Relaxed crystal structures

AgPtSe2 (I41/amd), relaxed in r2SCAN+rVV10:
{"group": "I4_1/amd", "origin": 2, "cell": {"a": 5.32, "c": 11.039}, "sites": [["Ag", "4a", 0, 0.75, 0.125], ["Pt", "4b", 0, 0.25, 0.375], ["Se", "8e", 0, 0.25, 0.15]]}

AgPtSe2 (R3m), relaxed in r2SCAN+rVV10:
{"group": "R3m", "cell": {"a": 3.787, "c": 20.743}, "sites": [["Pt", "3a", 0, 0, 0], ["Ag", "3a", 0, 0, 0.1507], ["Se", "3a", 0, 0, 0.2723], ["Se", "3a", 0, 0, 0.7329]]}

AgPtSe2 (C2/m), relaxed in r2SCAN+rVV10:
{"group": "C2/m", "cell": {"a": 12.339, "b": 3.676, "c": 7.431, "beta": 105.73}, "sites": [["Pt", "2a", 0, 0, 0], ["Pt", "2d", 0, 0.5, 0.5], ["Ag", "4i", 0.2056, 0, 0.7102], ["Se", "4i", 0.6336, 0, 0.9816], ["Se", "4i", 0.0807, 0, 0.354]]}

AgPtSe2 (P21/m), relaxed in r2SCAN+rVV10:
{"group": "P2_1/m", "cell": {"a": 6.498, "b": 3.75, "c": 65.932, "beta": 90.89}, "sites": [["Pt", "2e", 0.7561, 0.75, 0.0394], ["Pt", "2e", 0.2561, 0.25, 0.0394], ["Pt", "2e", 0.7683, 0.75, 0.1181], ["Pt", "2e", 0.2683, 0.25, 0.1181], ["Pt", "2e", 0.7804, 0.75, 0.1967], ["Pt", "2e", 0.2804, 0.25, 0.1967], ["Pt", "2e", 0.7925, 0.75, 0.2751], ["Pt", "2e", 0.2926, 0.25, 0.2752], ["Pt", "2e", 0.8072, 0.75, 0.353], ["Pt", "2e", 0.3028, 0.25, 0.3529], ["Se", "2e", 0.4197, 0.75, 0.0199], ["Se", "2e", 0.9197, 0.25, 0.0199], ["Se", "2e", 0.0925, 0.75, 0.0589], ["Se", "2e", 0.5925, 0.25, 0.0589], ["Se", "2e", 0.4319, 0.75, 0.0986], ["Se", "2e", 0.9319, 0.25, 0.0985], ["Se", "2e", 0.1047, 0.75, 0.1376], ["Se", "2e", 0.6047, 0.25, 0.1376], ["Se", "2e", 0.444, 0.75, 0.1771], ["Se", "2e", 0.944, 0.25, 0.1771], ["Se", "2e", 0.1168, 0.75, 0.2162], ["Se", "2e", 0.6167, 0.25, 0.2162], ["Se", "2e", 0.456, 0.75, 0.2556], ["Se", "2e", 0.9564, 0.25, 0.2556], ["Se", "2e", 0.1288, 0.75, 0.2947], ["Se", "2e", 0.6289, 0.25, 0.2947], ["Se", "2e", 0.4694, 0.75, 0.3335], ["Se", "2e", 0.9679, 0.25, 0.3334], ["Se", "2e", 0.1469, 0.75, 0.3734], ["Se", "2e", 0.6373, 0.25, 0.3728], ["Ag", "2e", 0.848, 0.75, 0.4028], ["Ag", "2e", 0.5403, 0.25, 0.4124], ["Ag", "2e", 0.2423, 0.75, 0.421], ["Ag", "2e", 0.9484, 0.25, 0.433], ["Ag", "2e", 0.6461, 0.75, 0.4428], ["Ag", "2e", 0.3461, 0.25, 0.4526], ["Ag", "2e", 0.0465, 0.75, 0.4638], ["Ag", "2e", 0.7468, 0.25, 0.4743], ["Ag", "2e", 0.4489, 0.75, 0.4842], ["Ag", "2e", 0.1503, 0.25, 0.4945]]}

AgPtSe2 (C2/m), relaxed in r2SCAN+rVV10:
{"group": "C2/m", "cell": {"a": 12.48, "b": 3.732, "c": 62.403, "beta": 92.4}, "sites": [["Pt", "4i", 0.1871, 0, 0.0221], ["Pt", "4i", 0.5614, 0, 0.0662], ["Pt", "4i", 0.9351, 0, 0.1103], ["Pt", "4i", 0.3081, 0, 0.1544], ["Pt", "4i", 0.6815, 0, 0.1985], ["Pt", "4i", 1.0534, 0, 0.2425], ["Pt", "4i", 0.4199, 0, 0.2862], ["Pt", "4i", 0.7851, 0, 0.3297], ["Pt", "4i", 0.1462, 0, 0.3727], ["Se", "4i", 0.8202, 0, 0.0183], ["Se", "4i", 0.5541, 0, 0.0259], ["Se", "4i", 0.1944, 0, 0.0624], ["Se", "4i", 0.9283, 0, 0.07], ["Se", "4i", 0.5683, 0, 0.1066], ["Se", "4i", 0.3019, 0, 0.1141], ["Se", "4i", 0.9414, 0, 0.1507], ["Se", "4i", 0.6751, 0, 0.1582], ["Se", "4i", 0.3147, 0, 0.1947], ["Se", "4i", 1.0484, 0, 0.2021], ["Se", "4i", 0.6867, 0, 0.239], ["Se", "4i", 0.42, 0, 0.2458], ["Se", "4i", 1.0541, 0, 0.2832], ["Se", "4i", 0.787, 0, 0.2893], ["Se", "4i", 0.4191, 0, 0.3267], ["Se", "4i", 0.151, 0, 0.3316], ["Se", "4i", 0.7799, 0, 0.3709], ["Se", "4i", 0.515, 0, 0.3753], ["Ag", "4i", 0.5698, 0, 0.4153], ["Ag", "4i", 0.9019, 0, 0.412], ["Ag", "4i", 0.2349, 0, 0.4141], ["Ag", "4i", 0.0739, 0, 0.4488], ["Ag", "4i", 0.4068, 0, 0.4473], ["Ag", "4i", 0.7417, 0, 0.4483], ["Ag", "4i", 0.5798, 0, 0.4828], ["Ag", "4i", 0.9134, 0, 0.4826], ["Ag", "4i", 0.2477, 0, 0.4828]]}

AgPtSe2 (P-1), relaxed in r2SCAN+rVV10:
{"group": "P-1", "cell": {"a": 7.222, "b": 3.912, "c": 6.524, "alpha": 107.12, "beta": 105.81, "gamma": 68.34}, "sites": [["Pt", "1a", 0, 0, 0], ["Pt", "1d", 0.5, 0, 0], ["Se", "2i", 0.3196, 0.9834, 0.267], ["Se", "2i", 0.8461, 0.7007, 0.1851], ["Ag", "2i", 0.6974, 0.3935, 0.4393]]}

AgPtSe2 (Fd-3m), relaxed in r2SCAN+rVV10:
{"group": "Fd-3m", "origin": 2, "cell": {"a": 10.743}, "sites": [["Ag", "16c", 0, 0, 0], ["Pt", "16d", 0.5, 0.5, 0.5], ["Se", "32e", 0.2613, 0.2613, 0.2613]]}

AgPtSe2 (P-3), relaxed in r2SCAN+rVV10:
{"group": "P-3", "cell": {"a": 7.501, "c": 32.983}, "sites": [["Pt", "1a", 0, 0, 0], ["Pt", "3e", 0.5, 0, 0], ["Pt", "2c", 0, 0, 0.1566], ["Pt", "6g", 0.5, -0.0001, 0.1566], ["Pt", "2c", 0, 0, 0.3118], ["Pt", "6g", 0.5019, 0.0008, 0.3119], ["Se", "2d", "1/3", "2/3", 0.039], ["Se", "6g", 0.8333, 0.6667, 0.0391], ["Se", "2d", "1/3", "2/3", 0.1957], ["Se", "6g", 0.8337, 0.6669, 0.1957], ["Se", "2d", "1/3", "2/3", 0.3508], ["Se", "6g", 0.831, 0.6672, 0.3526], ["Se", "2d", "1/3", "2/3", 0.8824], ["Se", "6g", 0.8335, 0.6666, 0.8825], ["Se", "2d", "1/3", "2/3", 0.7269], ["Se", "6g", 0.8347, 0.6672, 0.7271], ["Ag", "2d", "1/3", "2/3", 0.4304], ["Ag", "6g", 0.764, 0.812, 0.4302], ["Ag", "6g", 0.9037, 0.5252, 0.4285], ["Ag", "6g", 0.4237, 0.1388, 0.4999]]}

AgPtSe2 (P2/m), relaxed in r2SCAN+rVV10:
{"group": "P2/m", "cell": {"a": 7.912, "b": 7.542, "c": 8.342, "beta": 102.65}, "sites": [["Ag", "1a", 0, 0, 0], ["Ag", "1e", 0.5, 0.5, 0], ["Ag", "2m", 0.0115, 0, 0.3373], ["Ag", "2n", 0.4723, 0.5, 0.3278], ["Pt", "1b", 0, 0.5, 0], ["Pt", "1g", 0.5, 0, 0.5], ["Pt", "4o", 0.2539, 0.254, 0.747], ["Se", "2m", 0.4531, 0, 0.7881], ["Se", "2n", 0.0479, 0.5, 0.7087], ["Se", "4o", 0.2274, 0.2669, 0.0348], ["Se", "4o", 0.274, 0.2345, 0.4571]]}
